Relaxed surfaces of Cu2HgSiTe3Se (Cm)

Miller indices refer to the conventional cell with roughly a = 8.6 Å, b = 8.6 Å, c = 7.2 Å, beta = 126.1°. A slab's termination, or an adsorbate's site, needn't be the most stable one. Unless it was free, the lattice is the bulk crystal's, which may come from another functional.

A (221) slab (10 Cu, 5 Hg, 5 Se, 5 Si and 15 Te atoms), relaxed in r2SCAN+rVV10 with the first 8 atoms held:
40
Lattice="6.0292 0 0 0.1368 16.6072 0 0 0 22.9212" pbc="T T F"
Te 0.229 11.524 11.31
Cu 1.686 9.427 11.398
Cu 1.454 1.006 11.511
Te 5.917 3.025 11.498
Hg 1.531 5.288 11.473
Te 5.917 7.595 11.491
Si 1.526 13.699 11.477
Se 0.239 15.62 11.611
Se 0.041 3.54 7.049
Te 5.764 12.013 6.952
Te 6.007 16.224 7.056
Te 5.875 7.484 7.275
Cu 0.905 14.031 7.839
Hg 1.179 9.939 7.883
Cu 1.116 5.423 7.952
Si 0.713 1.705 8.119
Cu 4.929 3.215 9.136
Te 3.255 5.311 9.23
Cu 4.692 11.532 9.228
Te 2.855 13.437 9.337
Te 2.834 1.496 9.384
Si 4.498 7.542 9.356
Hg 4.65 15.509 9.414
Se 3.27 9.511 9.549
Te 3.163 1.026 13.447
Hg 4.481 11.591 13.455
Si 4.379 3.253 13.565
Se 3.191 5.249 13.637
Te 3.005 9.155 13.578
Te 2.929 13.865 13.596
Cu 4.672 7.154 13.695
Cu 4.963 15.596 13.684
Cu 1.203 5.233 14.858
Hg 0.93 0.733 15.146
Si 1.051 9.345 15.08
Cu 0.972 13.319 15.086
Te 5.8 3.309 15.618
Se 0.123 11.232 15.75
Te 6.087 7.244 15.84
Te 5.745 15.208 16.08

A (221) slab (16 Cu, 8 Hg, 8 Se, 8 Si and 24 Te atoms), relaxed in r2SCAN+rVV10 with the first 22 atoms held:
64
Lattice="6.0292 0 0 0.1368 16.6072 0 0 0 29.1916" pbc="T T F"
Cu 1.454 1.006 11.511
Te 5.917 3.025 11.498
Te 5.917 7.595 11.491
Se 0.239 15.62 11.611
Te 3.163 1.048 13.4
Cu 4.758 15.558 13.488
Si 4.46 3.223 13.567
Cu 4.526 7.137 13.601
Te 2.959 9.156 13.589
Hg 4.603 11.419 13.563
Te 2.959 13.726 13.581
Se 3.173 5.144 13.701
Te 0.206 7.179 15.491
Cu 1.663 5.082 15.579
Hg 1.508 0.944 15.653
Te 5.894 3.25 15.671
Si 1.502 9.354 15.657
Cu 1.568 13.268 15.692
Te 6.031 15.287 15.679
Se 0.216 11.276 15.791
Te 3.277 13.31 17.581
Cu 4.735 11.213 17.669
Te 5.756 12.012 6.948
Te 5.997 16.236 7.034
Se 0.048 3.552 7.056
Te 5.884 7.495 7.248
Cu 0.877 14.042 7.833
Cu 1.132 5.441 7.936
Hg 1.191 9.948 7.875
Si 0.706 1.708 8.119
Cu 4.909 3.204 9.128
Te 3.27 5.314 9.215
Cu 4.626 11.54 9.192
Si 4.523 7.545 9.343
Te 2.822 13.457 9.341
Te 2.832 1.477 9.376
Hg 4.669 15.483 9.393
Se 3.263 9.501 9.553
Te 0.153 11.548 11.273
Cu 1.664 9.467 11.389
Hg 1.568 5.321 11.457
Si 1.511 13.677 11.5
Hg 4.56 7.008 17.738
Te 2.963 9.369 17.747
Si 4.561 15.509 17.749
Cu 4.519 2.769 17.817
Te 2.907 4.775 17.777
Se 3.109 0.8 17.899
Te 0.193 2.817 19.722
Hg 1.489 13.376 19.73
Te 6.07 10.926 19.831
Si 1.447 5.031 19.872
Se 0.24 7.014 19.895
Cu 1.707 8.928 19.95
Te 5.963 15.642 19.873
Cu 1.824 0.767 19.978
Cu 4.302 6.979 21.146
Si 4.109 11.11 21.33
Hg 3.983 2.512 21.43
Cu 4.01 15.081 21.36
Te 2.845 5.085 21.945
Se 3.167 12.99 22.007
Te 3.132 9.003 22.087
Te 2.635 0.372 22.36
